Relaxed crystal structures

Pd5Bi (C2/m), relaxed in r2SCAN:
{"group": "C2/m", "cell": {"a": 4.916, "b": 8.693, "c": 4.865, "beta": 108.97}, "sites": [["Bi", "2a", 0, 0, 0], ["Pd", "4g", 0, 0.3345, 0], ["Pd", "2d", 0, 0.5, 0.5], ["Pd", "4h", 0, 0.1712, 0.5]]}

Pd5Te (C2/m), relaxed in r2SCAN:
{"group": "C2/m", "cell": {"a": 4.851, "b": 8.622, "c": 4.811, "beta": 107.79}, "sites": [["Te", "2a", 0, 0, 0], ["Pd", "4g", 0, 0.3344, 0], ["Pd", "2d", 0, 0.5, 0.5], ["Pd", "4h", 0, 0.1667, 0.5]]}

Pd5Sb (C2/m), relaxed in r2SCAN:
{"group": "C2/m", "cell": {"a": 5.695, "b": 7.846, "c": 8.574, "beta": 94.88}, "sites": [["Pd", "4g", 0, 0.2077, 0], ["Pd", "4i", 0.2562, 0, 0.5088], ["Pd", "4i", 0.3131, 0, 0.8476], ["Pd", "8j", 0.0181, 0.2412, 0.6668], ["Sb", "4i", 0.2399, 0, 0.1964]]}

RaPd5 (P6/mmm), relaxed in r2SCAN:
{"group": "P6/mmm", "cell": {"a": 5.623, "c": 4.341}, "sites": [["Ra", "1a", 0, 0, 0], ["Pd", "2c", "1/3", "2/3", 0], ["Pd", "3g", 0.5, 0, 0.5]]}

BaPd5 (Pnma), relaxed in r2SCAN:
{"group": "Pnma", "cell": {"a": 13.623, "b": 5.299, "c": 6.842}, "sites": [["Ba", "4c", 0.4014, 0.25, 0.838], ["Pd", "4c", 0.2183, 0.25, 0.1184], ["Pd", "4c", 0.2302, 0.25, 0.5248], ["Pd", "4c", 0.0174, 0.25, 0.0526], ["Pd", "8d", 0.364, -0.0008, 0.3042]]}

Pd5As (C2/m), relaxed in r2SCAN:
{"group": "C2/m", "cell": {"a": 5.557, "b": 7.755, "c": 8.516, "beta": 98.82}, "sites": [["Pd", "4g", 0, 0.1832, 0], ["Pd", "4i", 0.2567, 0, 0.5065], ["Pd", "4i", 0.3572, 0, 0.8522], ["Pd", "8j", 0.0372, 0.239, 0.6742], ["As", "4i", 0.2274, 0, 0.2137]]}

RaPd5 (P6/mmm), relaxed in PBEsol:
{"group": "P6/mmm", "cell": {"a": 5.524, "c": 4.336}, "sites": [["Ra", "1a", 0, 0, 0], ["Pd", "2c", "1/3", "2/3", 0], ["Pd", "3g", 0.5, 0, 0.5]]}

RaPd5 (Pnma), relaxed in r2SCAN:
{"group": "Pnma", "cell": {"a": 13.73, "b": 5.307, "c": 6.926}, "sites": [["Ra", "4c", 0.4034, 0.25, 0.846], ["Pd", "4c", 0.2171, 0.25, 0.1298], ["Pd", "4c", 0.229, 0.25, 0.5345], ["Pd", "4c", 0.017, 0.25, 0.0544], ["Pd", "8d", 0.3616, -0.0007, 0.3158]]}
